Relaxed structures from a DFT study of these cases:
- (1-ethyl-1,4-cyclohexadiene)(ethylbenzene)ruthenium adsorbed on a full inhibitor layer of (dimethylamino)trimethylsilane (bound by SiMe3(NMe2) → SiC5H14N* + ½ H2; 1.9 per nm²), less one molecule per cell, on bare Ru(0001)
- the reaction Ru(PhEt)(Et-chd) → Ru(PhEt)* + Et-chd* (Ru(PhEt)(Et-chd) = (1-ethyl-1,4-cyclohexadiene)(ethylbenzene)ruthenium) at a full inhibitor layer of (dimethylamino)trimethylsilane (bound by SiMe3(NMe2) → SiC5H14N* + ½ H2; 1.9 per nm²), less one molecule per cell, on bare Ru(0001)
- (1-ethyl-1,4-cyclohexadiene)(ethylbenzene)ruthenium adsorbed on a full inhibitor layer of (dimethylamino)trimethylsilane (bound by SiMe3(NMe2) → SiC5H14N* + ½ H2; 1.9 per nm²) on bare Ru(0001)
- the reaction Ru(PhEt)(Et-chd) → Ru(PhEt)* + Et-chd* (Ru(PhEt)(Et-chd) = (1-ethyl-1,4-cyclohexadiene)(ethylbenzene)ruthenium) at a full inhibitor layer of (dimethylamino)trimethylsilane (bound by SiMe3(NMe2) → SiC5H14N* + ½ H2; 1.9 per nm²) on bare Ru(0001)

They can include metastable forms and reference structures, such as a clean host or a free molecule. Learned potentials proposed many of the starting structures, and made any amorphous part.

A slab (C26H50N2Ru101Si2), relaxed in r2SCAN+rVV10 with the first 50 atoms held:
181
Lattice="13.485 0 0 -6.7425 11.6784 0 0 0 27.5" pbc="T T F"
Ru 0 1.557 6
Ru 2.697 1.557 6
Ru 5.394 1.557 6
Ru 8.091 1.557 6
Ru 10.788 1.557 6
Ru -1.349 3.893 6
Ru 1.348 3.893 6
Ru 4.045 3.893 6
Ru 6.742 3.893 6
Ru 9.439 3.893 6
Ru -2.697 6.229 6
Ru 0 6.229 6
Ru 2.697 6.229 6
Ru 5.394 6.229 6
Ru 8.091 6.229 6
Ru -4.046 8.564 6
Ru -1.349 8.564 6
Ru 1.348 8.564 6
Ru 4.045 8.564 6
Ru 6.742 8.564 6
Ru -5.394 10.9 6
Ru -2.697 10.9 6
Ru 0 10.9 6
Ru 2.697 10.9 6
Ru 5.394 10.9 6
Ru 1.348 0.779 8.126
Ru 4.045 0.779 8.126
Ru 6.742 0.779 8.126
Ru 9.439 0.779 8.126
Ru 12.136 0.779 8.126
Ru 0 3.114 8.126
Ru 2.697 3.114 8.126
Ru 5.394 3.114 8.126
Ru 8.091 3.114 8.126
Ru 10.788 3.114 8.126
Ru -1.349 5.45 8.126
Ru 1.348 5.45 8.126
Ru 4.045 5.45 8.126
Ru 6.742 5.45 8.126
Ru 9.439 5.45 8.126
Ru -2.697 7.786 8.126
Ru 0 7.786 8.126
Ru 2.697 7.786 8.126
Ru 5.394 7.786 8.126
Ru 8.091 7.786 8.126
Ru -4.046 10.121 8.126
Ru -1.349 10.121 8.126
Ru 1.348 10.121 8.126
Ru 4.045 10.121 8.126
Ru 6.742 10.121 8.126
Ru 2.694 1.564 10.228
Ru 5.394 1.552 10.238
Ru 4.03 3.891 10.241
Ru 6.745 3.9 10.234
Ru 9.442 3.9 10.244
Ru -0.003 6.231 10.247
Ru -4.064 8.557 10.248
Ru -1.341 8.56 10.229
Ru 4.046 8.566 10.243
Ru -5.387 10.914 10.245
Ru 2.695 10.893 10.246
Ru 5.389 10.901 10.246
Ru 0.007 1.572 10.253
Ru 8.088 1.56 10.255
Ru 10.783 1.562 10.253
Ru -1.341 3.892 10.258
Ru 1.343 3.883 10.258
Ru -2.704 6.223 10.263
Ru 2.696 6.229 10.258
Ru 5.407 6.223 10.259
Ru 8.092 6.223 10.293
Ru 1.34 8.568 10.255
Ru 6.744 8.555 10.254
Ru -2.692 10.886 10.254
Ru 0.006 10.87 10.259
Ru 6.729 0.728 12.28
Ru 1.306 0.77 12.349
Ru 4.004 0.778 12.266
Ru 9.461 0.789 12.281
Ru 12.145 0.77 12.309
Ru 2.699 3.117 12.286
Ru 5.311 3.083 12.31
Ru 8.107 3.096 12.344
Ru 10.765 3.125 12.287
Ru -1.356 5.479 12.284
Ru 1.349 5.477 12.291
Ru 3.991 5.469 12.284
Ru -2.685 7.788 12.282
Ru -0.008 7.762 12.296
Ru 2.713 7.76 12.284
Ru 5.357 7.797 12.295
Ru -4.037 10.147 12.264
Ru 4.067 10.095 12.268
Ru 6.734 10.123 12.271
Ru -1.324 10.155 12.345
Ru -0.005 3.17 12.402
Ru 9.458 5.444 12.363
Ru 6.725 5.466 12.424
Ru 8.091 7.744 12.385
Ru 1.423 10.101 12.398
C 6.417 3.77 14.019
H 8.101 9.21 13.995
C 0.11 0.415 14.135
H 5.505 3.005 14.114
H -2.864 8.654 14.13
H 6.375 0.521 14.207
H 12.462 0.616 14.219
C -0.999 11.24 14.182
C 7.683 3.164 14.425
H 5.079 5.44 14.459
H 6.944 11.09 14.583
H -1.937 11.589 14.645
H 8.72 0.64 14.686
N -0.017 3.275 14.724
H -1.854 4.315 14.722
C 6.079 5.051 14.661
C 8.496 8.421 14.693
N 1.701 10.208 14.717
H 3.468 11.358 14.656
H 7.574 2.154 14.827
H 3.095 2.381 14.816
H 6.008 8.993 14.768
H 3.492 9.105 14.825
H 11.471 2.562 14.882
H 1.764 4.419 14.884
H 0.265 5.361 14.878
Ru 8.227 6.182 14.88
H 2.029 8.118 14.912
H -0.522 7.831 14.951
C -3.514 8.417 15.004
C 2.46 11.419 15.085
C -1.412 3.425 15.187
C 0.733 4.439 15.243
C 2.477 9.061 15.234
Si 0.704 1.723 15.317
C 8.491 4.064 15.3
H -2.433 6.459 15.325
Si 0.017 10.245 15.383
H 9.492 3.721 15.544
C -3.331 7.025 15.531
C 2.538 1.887 15.619
H 2.95 0.876 15.711
H -3.238 9.204 15.73
C 7.635 8.084 15.784
C -0.429 8.491 15.821
C 6.214 8.586 15.771
H 3.845 6.399 15.93
H 5.488 7.783 15.892
C 6.498 5.216 16.035
H 2.55 11.525 16.176
H -1.463 3.534 16.279
H 0.726 4.456 16.344
H 2.539 9.084 16.333
C 7.73 4.646 16.374
H 3.761 4.698 16.359
H -1.372 8.468 16.368
H 0.334 8.081 16.488
H 2.721 2.413 16.563
C 4.068 5.681 16.723
C 9.357 6.754 16.653
H 4.987 10.121 16.696
C 5.966 9.655 16.831
H 6.719 10.441 16.774
H 7.027 0.548 16.912
C 0.046 11.167 17.026
H 12.447 1.142 17.063
C 0.006 1.458 17.052
C 5.542 5.682 17.117
C 8.365 7.808 17.095
H 9.648 5.966 17.336
H 8.064 4.678 17.405
H 5.814 6.669 17.496
H -4.656 8.704 17.545
H -0.952 11.106 17.469
H 0.592 0.696 17.571
H 0.09 2.375 17.644
H 3.448 5.934 17.586
H 0.746 10.733 17.746
H 7.685 7.398 17.844
H 6.002 9.238 17.842
H 5.679 5 17.963

A slab (C10H28N2Ru100Si2), relaxed in r2SCAN+rVV10 with the first 50 atoms held:
142
Lattice="13.485 0 0 -6.7425 11.6784 0 0 0 25" pbc="T T F"
Ru 0 1.557 6
Ru 2.697 1.557 6
Ru 5.394 1.557 6
Ru 8.091 1.557 6
Ru 10.788 1.557 6
Ru -1.349 3.893 6
Ru 1.348 3.893 6
Ru 4.045 3.893 6
Ru 6.742 3.893 6
Ru 9.439 3.893 6
Ru -2.697 6.229 6
Ru 0 6.229 6
Ru 2.697 6.229 6
Ru 5.394 6.229 6
Ru 8.091 6.229 6
Ru -4.046 8.564 6
Ru -1.349 8.564 6
Ru 1.348 8.564 6
Ru 4.045 8.564 6
Ru 6.742 8.564 6
Ru -5.394 10.9 6
Ru -2.697 10.9 6
Ru 0 10.9 6
Ru 2.697 10.9 6
Ru 5.394 10.9 6
Ru 1.348 0.779 8.126
Ru 4.045 0.779 8.126
Ru 6.742 0.779 8.126
Ru 9.439 0.779 8.126
Ru 12.136 0.779 8.126
Ru 0 3.114 8.126
Ru 2.697 3.114 8.126
Ru 5.394 3.114 8.126
Ru 8.091 3.114 8.126
Ru 10.788 3.114 8.126
Ru -1.349 5.45 8.126
Ru 1.348 5.45 8.126
Ru 4.045 5.45 8.126
Ru 6.742 5.45 8.126
Ru 9.439 5.45 8.126
Ru -2.697 7.786 8.126
Ru 0 7.786 8.126
Ru 2.697 7.786 8.126
Ru 5.394 7.786 8.126
Ru 8.091 7.786 8.126
Ru -4.046 10.121 8.126
Ru -1.349 10.121 8.126
Ru 1.348 10.121 8.126
Ru 4.045 10.121 8.126
Ru 6.742 10.121 8.126
Ru 2.688 1.575 10.239
Ru 5.397 1.57 10.247
Ru 4.043 3.898 10.245
Ru 6.741 3.893 10.249
Ru 8.09 6.229 10.247
Ru -1.352 8.561 10.223
Ru 4.045 8.566 10.242
Ru -0.005 1.565 10.263
Ru 8.092 1.56 10.253
Ru 10.786 1.559 10.254
Ru -1.351 3.893 10.254
Ru 1.343 3.897 10.256
Ru 9.433 3.895 10.256
Ru -2.701 6.231 10.258
Ru 0.002 6.228 10.255
Ru 2.698 6.23 10.254
Ru 5.396 6.23 10.251
Ru -4.045 8.566 10.251
Ru 1.343 8.573 10.26
Ru 6.742 8.565 10.252
Ru -5.399 10.897 10.252
Ru -2.693 10.887 10.255
Ru 0.009 10.885 10.257
Ru 2.688 10.893 10.255
Ru 5.395 10.9 10.254
Ru 12.12 0.749 12.291
Ru 1.364 0.775 12.32
Ru 4.028 0.783 12.275
Ru 6.725 0.784 12.312
Ru 9.459 0.806 12.292
Ru 8.086 3.126 12.309
Ru 10.741 3.122 12.291
Ru 5.416 3.152 12.297
Ru 4.057 5.446 12.296
Ru 6.737 5.448 12.306
Ru -1.37 5.479 12.293
Ru 1.362 5.484 12.294
Ru 9.435 5.459 12.301
Ru -2.707 7.8 12.298
Ru -0.018 7.767 12.291
Ru 2.713 7.762 12.291
Ru 5.396 7.783 12.301
Ru 8.091 7.79 12.306
Ru -4.063 10.081 12.297
Ru 4.086 10.116 12.286
Ru 6.743 10.11 12.304
Ru -1.347 10.163 12.345
Ru 2.682 3.096 12.35
Ru -0.049 3.15 12.39
Ru 1.399 10.094 12.408
C 2.395 1.882 14.117
C -1.066 11.34 14.128
H 6.378 0.569 14.226
H 1.676 0.984 14.225
H 4.752 0.023 14.602
H 3.322 1.506 14.579
N -0.162 3.176 14.707
H -0.632 7.752 14.713
N 1.523 10.111 14.713
H 11.495 2.119 14.768
H 2.094 5.455 14.756
H 3.292 11.264 14.755
H 8.545 0.542 14.86
H -0.55 1.087 14.864
H -1.84 4.452 14.878
H -0.278 5.292 14.86
H 1.745 8.006 14.887
H 3.261 8.923 14.894
C -0.98 2.04 15.189
C -0.801 4.407 15.226
C 2.223 8.92 15.244
C 2.283 11.293 15.184
Si 1.551 3.048 15.295
Si -0.195 10.175 15.291
C -0.858 8.449 15.529
H 3.379 4.64 15.617
C 2.29 4.738 15.563
H -1.95 8.49 15.597
H -1.057 2.044 16.283
H -0.805 4.417 16.326
H 2.228 8.921 16.344
H 2.369 11.297 16.278
H 1.935 5.166 16.507
H -0.471 8.024 16.462
H 6.806 0.323 17.001
H 1.212 1.203 16.971
C 1.533 2.246 16.996
C -0.215 10.946 17.006
H 2.552 2.267 17.395
H -1.234 10.877 17.4
H 0.9 2.782 17.709
H 0.437 10.422 17.712

A slab (C26H50N2Ru101Si2), relaxed in r2SCAN+rVV10 with the first 50 atoms held:
181
Lattice="13.485 0 0 -6.7425 11.6784 0 0 0 27.5" pbc="T T F"
Ru 0 1.557 6
Ru 2.697 1.557 6
Ru 5.394 1.557 6
Ru 8.091 1.557 6
Ru 10.788 1.557 6
Ru -1.349 3.893 6
Ru 1.348 3.893 6
Ru 4.045 3.893 6
Ru 6.742 3.893 6
Ru 9.439 3.893 6
Ru -2.697 6.229 6
Ru 0 6.229 6
Ru 2.697 6.229 6
Ru 5.394 6.229 6
Ru 8.091 6.229 6
Ru -4.046 8.564 6
Ru -1.349 8.564 6
Ru 1.348 8.564 6
Ru 4.045 8.564 6
Ru 6.742 8.564 6
Ru -5.394 10.9 6
Ru -2.697 10.9 6
Ru 0 10.9 6
Ru 2.697 10.9 6
Ru 5.394 10.9 6
Ru 1.348 0.779 8.126
Ru 4.045 0.779 8.126
Ru 6.742 0.779 8.126
Ru 9.439 0.779 8.126
Ru 12.136 0.779 8.126
Ru 0 3.114 8.126
Ru 2.697 3.114 8.126
Ru 5.394 3.114 8.126
Ru 8.091 3.114 8.126
Ru 10.788 3.114 8.126
Ru -1.349 5.45 8.126
Ru 1.348 5.45 8.126
Ru 4.045 5.45 8.126
Ru 6.742 5.45 8.126
Ru 9.439 5.45 8.126
Ru -2.697 7.786 8.126
Ru 0 7.786 8.126
Ru 2.697 7.786 8.126
Ru 5.394 7.786 8.126
Ru 8.091 7.786 8.126
Ru -4.046 10.121 8.126
Ru -1.349 10.121 8.126
Ru 1.348 10.121 8.126
Ru 4.045 10.121 8.126
Ru 6.742 10.121 8.126
Ru 0.003 1.564 10.247
Ru 5.398 1.561 10.242
Ru 6.74 3.877 10.227
Ru 9.442 3.881 10.247
Ru 5.388 6.236 10.244
Ru 8.09 6.217 10.247
Ru -4.044 8.554 10.245
Ru -1.345 8.56 10.237
Ru 4.041 8.57 10.246
Ru 6.738 8.56 10.243
Ru -2.687 10.886 10.243
Ru 2.689 1.56 10.261
Ru 8.094 1.567 10.254
Ru 10.78 1.555 10.253
Ru -1.343 3.887 10.266
Ru 1.344 3.894 10.264
Ru 4.055 3.896 10.255
Ru -2.701 6.228 10.264
Ru 0 6.22 10.252
Ru 2.693 6.227 10.252
Ru 1.346 8.569 10.262
Ru -5.398 10.908 10.253
Ru 0.005 10.884 10.261
Ru 2.691 10.889 10.264
Ru 5.391 10.899 10.253
Ru 1.351 0.749 12.327
Ru 4.06 0.776 12.274
Ru 6.743 0.794 12.266
Ru 9.478 0.771 12.289
Ru 12.116 0.761 12.282
Ru 2.731 3.137 12.323
Ru 5.416 3.112 12.272
Ru 10.78 3.119 12.284
Ru 6.669 5.431 12.304
Ru 9.507 5.437 12.336
Ru -1.373 5.461 12.285
Ru 1.36 5.483 12.288
Ru 4.05 5.488 12.284
Ru -2.713 7.776 12.308
Ru -0.007 7.757 12.298
Ru 2.716 7.753 12.292
Ru 5.396 7.794 12.318
Ru 8.087 7.866 12.345
Ru -4.06 10.091 12.283
Ru -1.374 10.149 12.333
Ru 4.08 10.126 12.299
Ru 6.729 10.087 12.301
Ru 0.002 3.115 12.389
Ru 1.353 10.116 12.394
Ru 8.097 3.11 12.508
H 3.262 3.736 14.174
Ru 7.996 6.311 14.257
C 1.481 0.49 14.441
C -1.612 10.654 14.399
C 7.261 3.404 14.544
H 0.071 7.393 14.541
H 5.145 0.054 14.639
H 9.389 0.204 14.641
C 8.686 3.415 14.617
H 11.404 2.94 14.747
N 0.023 3.086 14.684
N 1.359 10.205 14.683
H 7.656 0.595 14.779
H 5.55 4.765 14.781
H -0.834 5.01 14.839
H -2.572 10.26 14.76
H -6.086 11.549 14.809
H -4.336 11.662 14.752
H 12.246 1.388 14.875
H 6.708 2.516 14.854
C 6.624 4.699 14.923
H 0.934 4.993 14.857
H 2.237 8.283 14.895
H 3.382 9.63 14.878
H 9.207 2.525 14.967
C 3.002 3.15 15.094
C 9.25 4.717 15.087
H 10.331 4.822 15.073
C 1.692 11.577 15.104
C -1.208 2.44 15.179
C 0.043 4.463 15.209
C 2.398 9.31 15.235
Si 1.453 2.125 15.26
H 3.868 2.515 15.306
H -1.488 7.622 15.327
H 7.991 9.424 15.279
Si -0.288 9.778 15.336
C -0.436 7.917 15.372
H 5.775 10.037 15.457
H 4.821 6.93 15.661
H 2.962 3.935 15.857
C 7.146 5.422 16.058
C 8.561 5.421 16.138
H 1.802 11.648 16.194
H -1.274 2.504 16.275
H 0.022 4.472 16.309
H 0.002 7.518 16.294
H -3.636 8.156 16.278
H 2.401 9.335 16.335
C 8.08 9.338 16.361
H 4.306 5.447 16.463
C 5.666 9.874 16.536
C 4.849 6.382 16.608
H 5.012 9 16.641
H 4.054 11.316 16.644
H -3.356 9.806 16.732
H 9.078 6.016 16.883
C -4.056 8.97 16.887
C 1.311 1.946 17.133
C 6.28 6.126 17.064
C 7.006 9.541 17.126
C -0.301 10.326 17.141
H 12.345 0.273 17.179
C 4.967 11.067 17.186
H 6.765 7.062 17.345
H -0.397 11.408 17.251
H 0.552 1.229 17.446
H 4.308 6.96 17.359
H 2.27 1.558 17.492
H -1.169 9.873 17.631
H 1.132 2.891 17.654
H 0.583 10.004 17.7
H 6.263 5.507 17.971
H 4.693 10.862 18.223
C -4.075 8.597 18.333
C 7.066 9.384 18.621
H -3.17 8.166 18.753
H 6.212 8.775 18.957
C 8.347 8.784 19.11
H 6.907 10.357 19.11
H 8.39 8.502 20.159

A slab (C26H50N2Ru101Si2), relaxed in r2SCAN+rVV10 with the first 50 atoms held:
181
Lattice="13.485 0 0 -6.7425 11.6784 0 0 0 27.5" pbc="T T F"
Ru 0 1.557 6
Ru 2.697 1.557 6
Ru 5.394 1.557 6
Ru 8.091 1.557 6
Ru 10.788 1.557 6
Ru -1.349 3.893 6
Ru 1.348 3.893 6
Ru 4.045 3.893 6
Ru 6.742 3.893 6
Ru 9.439 3.893 6
Ru -2.697 6.229 6
Ru 0 6.229 6
Ru 2.697 6.229 6
Ru 5.394 6.229 6
Ru 8.091 6.229 6
Ru -4.046 8.564 6
Ru -1.349 8.564 6
Ru 1.348 8.564 6
Ru 4.045 8.564 6
Ru 6.742 8.564 6
Ru -5.394 10.9 6
Ru -2.697 10.9 6
Ru 0 10.9 6
Ru 2.697 10.9 6
Ru 5.394 10.9 6
Ru 1.348 0.779 8.126
Ru 4.045 0.779 8.126
Ru 6.742 0.779 8.126
Ru 9.439 0.779 8.126
Ru 12.136 0.779 8.126
Ru 0 3.114 8.126
Ru 2.697 3.114 8.126
Ru 5.394 3.114 8.126
Ru 8.091 3.114 8.126
Ru 10.788 3.114 8.126
Ru -1.349 5.45 8.126
Ru 1.348 5.45 8.126
Ru 4.045 5.45 8.126
Ru 6.742 5.45 8.126
Ru 9.439 5.45 8.126
Ru -2.697 7.786 8.126
Ru 0 7.786 8.126
Ru 2.697 7.786 8.126
Ru 5.394 7.786 8.126
Ru 8.091 7.786 8.126
Ru -4.046 10.121 8.126
Ru -1.349 10.121 8.126
Ru 1.348 10.121 8.126
Ru 4.045 10.121 8.126
Ru 6.742 10.121 8.126
Ru 2.692 1.56 10.218
Ru 4.046 3.886 10.246
Ru 6.742 3.878 10.232
Ru 9.439 3.872 10.246
Ru 5.388 6.23 10.246
Ru 8.095 6.213 10.25
Ru -4.045 8.576 10.227
Ru 4.043 8.57 10.244
Ru 6.743 8.562 10.236
Ru -5.409 10.895 10.204
Ru -2.694 10.897 10.24
Ru 0.007 10.893 10.246
Ru 5.409 1.543 10.255
Ru -0.005 1.565 10.257
Ru 8.089 1.566 10.267
Ru 10.787 1.555 10.252
Ru -1.341 3.885 10.266
Ru 1.352 3.891 10.256
Ru -2.693 6.217 10.262
Ru 0 6.223 10.252
Ru 2.701 6.225 10.252
Ru -1.336 8.572 10.251
Ru 1.338 8.57 10.26
Ru 2.698 10.886 10.26
Ru 5.389 10.896 10.252
Ru 1.353 0.74 12.29
Ru 4.053 0.821 12.322
Ru 6.705 0.771 12.291
Ru 9.478 0.779 12.288
Ru 12.136 0.756 12.29
Ru 2.703 3.07 12.339
Ru 5.421 3.103 12.281
Ru 10.785 3.111 12.29
Ru 6.66 5.43 12.305
Ru 9.526 5.391 12.32
Ru -1.354 5.451 12.29
Ru 1.372 5.471 12.289
Ru 4.038 5.455 12.282
Ru 0.035 7.731 12.308
Ru 2.712 7.749 12.288
Ru -2.706 7.779 12.337
Ru 5.403 7.787 12.304
Ru 8.045 7.871 12.332
Ru -4.007 10.066 12.322
Ru 4.098 10.125 12.292
Ru 6.749 10.106 12.295
Ru 0.012 3.139 12.393
Ru 1.401 10.129 12.396
Ru 8.087 3.117 12.527
Ru -1.337 10.079 12.522
C -2.805 9.411 13.83
C 2.543 1.62 13.989
H 1.745 0.769 14.126
H -2.747 8.255 14.119
Ru 8.078 6.327 14.205
H 3.47 1.135 14.399
C 7.228 3.49 14.574
N 1.541 10.246 14.599
H 9.706 0.124 14.709
H 8.005 0.657 14.691
N 0.141 3.19 14.734
C 8.648 3.432 14.661
Si -0.281 9.931 14.65
H -1.146 4.868 14.809
H 5.58 4.936 14.768
H 2.209 8.249 14.842
H -3.028 9.792 14.829
H 6.628 2.626 14.863
H 11.619 2.554 14.854
C 6.649 4.824 14.921
H 2.885 4.984 14.946
H 0.57 5.261 14.894
H 3.481 9.48 14.915
H -0.683 1.242 14.958
H 9.138 2.52 14.997
H -0.036 7.43 14.986
C 9.279 4.701 15.121
H 10.362 4.741 15.115
C 1.945 11.572 15.071
C -0.183 4.544 15.225
C 2.444 9.256 15.198
C -0.891 2.272 15.265
Si 1.821 2.738 15.292
H -5.032 10.356 15.327
H 5.499 7.748 15.442
H 7.886 8.742 15.43
H 5.938 10.35 15.497
H 5.864 0.543 15.557
C -0.382 8.281 15.582
C 2.837 4.234 15.74
H 3.859 3.882 15.922
H 4.456 6.403 15.899
H -1.419 8.075 15.858
C -0.91 11.193 15.925
C 7.204 5.58 16.025
C -5.528 9.672 16.035
C 8.617 5.489 16.123
H -1.951 10.975 16.177
H 1.952 11.618 16.169
H -0.25 4.566 16.324
C 5.181 7.122 16.281
H 2.37 9.276 16.295
H -0.938 2.319 16.36
C 6.595 10.18 16.352
H 0.211 8.317 16.501
H 2.477 4.7 16.662
H 1.1 0.829 16.772
H 9.168 6.109 16.824
C 1.654 1.763 16.887
C 6.376 6.44 16.941
H -0.331 11.14 16.853
H 4.263 11.062 16.859
H 4.67 7.764 17.002
H -3.676 9.067 17.081
H 2.66 1.509 17.237
C -4.685 9.443 17.241
H 7.027 7.194 17.395
C 6.143 10.414 17.586
H 1.174 2.348 17.678
H 6.018 5.806 17.765
C 4.739 10.888 17.827
H 11.983 1.275 18.284
H 4.168 10.083 18.314
C -5.113 9.669 18.48
C 11.372 0.466 18.692
H 10.339 0.815 18.738
C 7.005 10.189 18.796
H -4.454 9.478 19.322
H -6.388 11.123 19.368
H 6.49 9.503 19.488
H 11.703 0.285 19.716
